Relaxed point defects in ZrTi3O8 (C222)

Each is one defect in a periodic cell, named by the atoms that it adds and removes. Nearby atoms may have rearranged, and its site needn't be the most stable one. Unless it was free, the lattice is the bulk crystal's, which may come from another functional.

Ti in place of one O atom (O47Ti19Zr6, charge +6), loosely relaxed in r2SCAN:
72
Lattice="0 -9.9126 0 0 0 10.8484 -8.1219 -4.9563 5.4242" pbc="T T T"
O -0.365 -8.253 0.368
O -1.399 -5.443 1.529
Ti -1.343 -7.29 1.692
O -2.615 -8.141 2.676
O -0.062 -2.901 2.798
Ti -2.866 -10.046 2.942
O -0.013 -6.993 2.888
Ti -0.001 -4.949 2.885
O -2.837 -2.133 2.88
O -1.3 -10.431 3.907
O -3.981 -5.545 3.995
O -4.122 -9.509 4.099
Ti -4.154 -7.472 4.123
O -1.302 -4.463 4.148
Ti -1.411 -2.499 4.145
Zr -7.747 -5.151 5.305
O -5.504 -12.065 5.392
Zr -5.643 -9.919 5.427
O -5.499 -7.793 5.365
O -2.697 -7.141 5.44
Zr -0.007 -0.01 5.445
Zr -2.713 -5.001 5.512
O -2.724 -2.857 5.534
O -0.036 -2.115 5.479
Ti -4.17 -12.444 6.747
O -1.565 -9.458 6.727
Ti -1.362 -7.492 6.674
O -4.237 -10.45 6.829
O -4.225 -4.486 6.783
O -6.954 -9.423 6.85
Ti -6.935 -7.5 6.927
O -1.227 -5.559 6.92
O -6.924 -5.479 7.048
Ti -2.893 -10.029 7.975
O -5.449 -7.07 8.038
O -5.432 -12.812 8.157
O -2.702 -7.814 8.182
Ti -5.484 -4.888 8.173
O -2.723 -1.982 8.174
O -0.221 -7.518 8.521
O -3.975 -9.352 9.432
Ti -4.314 -7.377 9.386
O -4.157 -5.455 9.447
O -1.372 -4.385 9.406
O -6.738 -10.367 9.479
O -1.36 -10.058 9.483
O -6.704 -4.415 9.533
Ti -1.411 -2.496 9.464
Ti -6.658 -12.371 9.578
Ti -1.534 -8.154 9.624
O -5.303 -11.976 10.825
O -5.443 -7.738 10.814
O -2.603 -7.093 10.754
Zr -2.721 -4.945 10.841
O -0.046 -2.152 10.837
Zr -5.321 -9.888 10.881
O -2.657 -2.828 10.868
O -8.024 -12.742 11.003
O -3.754 -10.383 12.152
Ti -6.783 -7.395 12.189
Ti -3.935 -2.433 12.194
O -6.738 -9.37 12.278
O -6.747 -5.454 12.318
O -4.063 -4.436 12.257
O -5.469 -12.654 13.342
Ti -8.111 -9.703 13.513
O -5.313 -7.045 13.494
Ti -5.28 -5.102 13.486
O -8.109 -7.789 13.58
Ti -6.527 -12.417 14.681
O -6.929 -10.49 14.762
O -6.425 -4.457 14.903

Ti in place of one O atom (O47Ti19Zr6, charge +3, atomic moments summing to 0.9 μB), loosely relaxed in r2SCAN:
72
Lattice="0 -9.9126 0 0 0 10.8484 -8.1219 -4.9563 5.4242" pbc="T T T"
O -1.087 -5.415 1.169
Ti -1.345 -7.373 1.302
O -1.483 -9.364 1.458
Ti -2.702 -10.125 2.663
O -0.009 -2.868 2.675
O -2.73 -2.12 2.718
O -2.31 -7.368 2.973
O -3.915 -9.295 3.849
O -1.382 -10.502 4.02
Ti -4.029 -7.326 4.003
O -1.399 -4.599 3.963
O -4.208 -5.375 4.128
Ti -1.279 -2.535 4.073
Ti -0.998 -6.58 4.201
O -5.351 -11.991 5.34
Zr -5.323 -9.867 5.29
O -0.082 -7.844 5.327
O -5.353 -7.746 5.355
O -2.655 -7.013 5.427
O -0.006 -2.188 5.434
O -2.707 -2.819 5.453
Zr -0.037 -0.071 5.472
O -8.01 -12.754 5.562
Zr -2.828 -4.848 5.552
O -3.951 -10.375 6.73
Ti -6.706 -7.415 6.698
O -1.203 -5.489 6.688
Ti -4.072 -12.301 6.8
O -6.61 -9.377 6.821
O -6.705 -5.455 6.783
O -1.383 -9.406 6.9
Ti -1.411 -7.467 7.021
O -4.063 -4.412 7.019
Ti -8.071 -9.752 7.944
O -5.559 -12.731 7.978
O -5.426 -7.023 8.123
Ti -5.437 -5.066 8.145
Ti -0.013 -4.95 8.124
Ti -2.75 -9.944 8.176
O -2.744 -7.83 8.216
O -0.059 -7.022 8.217
O -2.767 -2.031 8.172
O -1.427 -4.45 9.295
O -4.165 -9.463 9.359
Ti -6.562 -12.567 9.467
O -7.127 -10.651 9.469
O -1.45 -10.404 9.488
Ti -4.151 -7.45 9.541
O -4.145 -5.496 9.486
O -6.718 -4.565 9.461
Ti -1.359 -2.479 9.464
O -5.383 -12.112 10.811
Zr -5.502 -9.998 10.81
O -5.465 -7.867 10.831
Zr -2.705 -4.963 10.824
Zr -0.04 -9.899 10.873
O -2.784 -7.087 10.939
O -2.68 -2.861 10.867
O -4.069 -10.462 12.204
Ti -4.041 -2.542 12.23
O -6.811 -9.436 12.254
Ti -6.733 -7.461 12.288
O -6.738 -5.485 12.275
O -4.057 -4.494 12.299
O -5.45 -12.823 13.531
O -5.287 -7.021 13.477
O -8.077 -7.836 13.595
Ti -5.442 -4.917 13.572
O -6.807 -10.39 14.844
O -6.813 -4.446 14.834
Ti -6.735 -12.394 14.923
O -8.115 -7.083 16.262

Ti in place of one O atom (O47Ti19Zr6, charge +5, atomic moments summing to 0.9 μB), loosely relaxed in r2SCAN:
72
Lattice="0 -9.9126 0 0 0 10.8484 -8.1219 -4.9563 5.4242" pbc="T T T"
Ti -1.462 -7.502 1.069
O -1.504 -9.419 1.333
O -1.194 -5.574 1.335
Ti -0.024 -4.704 2.491
Ti -2.615 -10.024 2.736
O -0.034 -2.83 2.683
O -2.687 -2.056 2.762
O -2.088 -7.584 2.94
O -3.89 -9.269 3.923
O -1.322 -10.46 4.034
O -1.336 -4.59 4.029
Ti -4.125 -7.342 4.075
O -4.117 -5.398 4.074
Ti -1.076 -6.653 4.158
Ti -1.308 -2.487 4.153
Zr -5.342 -9.884 5.324
O -5.402 -11.994 5.403
O -0.056 -7.794 5.36
O -5.358 -7.716 5.377
O -2.598 -7.002 5.398
O -8.081 -12.745 5.465
O -2.712 -2.796 5.451
O -0.003 -2.153 5.474
Zr -0.026 -0.047 5.533
Zr -2.813 -4.838 5.564
Ti -6.797 -7.371 6.712
Ti -4.118 -12.317 6.83
O -3.992 -10.39 6.768
O -6.726 -9.34 6.751
O -1.3 -5.467 6.818
O -6.79 -5.425 6.84
O -1.408 -9.39 6.898
O -4.149 -4.42 6.926
Ti -1.413 -7.443 7.052
O -5.5 -12.799 8.097
O -5.464 -7.009 8.093
Ti -5.463 -5.006 8.135
Ti -2.758 -9.942 8.166
O -2.768 -7.841 8.206
O -0.018 -7.04 8.196
O -2.759 -2.066 8.161
O -7.32 -10.96 9.048
O -4.209 -9.456 9.329
Ti -4.242 -7.447 9.415
O -1.334 -4.463 9.403
Ti -1.375 -2.483 9.426
O -1.449 -10.413 9.452
O -4.145 -5.476 9.456
O -6.701 -4.542 9.529
Ti -6.494 -12.58 9.613
O -5.443 -7.823 10.845
O -2.817 -7.124 10.838
Zr -2.729 -4.952 10.795
Zr -0.005 -0.007 10.795
O -5.35 -12.013 10.877
O -2.671 -2.855 10.879
Zr -5.328 -9.916 10.959
O -6.887 -9.439 12.147
O -4.009 -10.398 12.3
Ti -6.745 -7.455 12.277
O -6.711 -5.481 12.3
O -4.016 -4.463 12.307
Ti -3.946 -2.52 12.295
O -5.396 -12.81 13.537
O -5.27 -7.046 13.483
Ti -8.116 -9.896 13.553
O -8.066 -7.856 13.597
Ti -5.391 -4.93 13.569
O -6.724 -10.392 14.768
Ti -6.685 -12.384 14.864
O -6.721 -4.446 14.852
O -8.103 -7.074 16.235
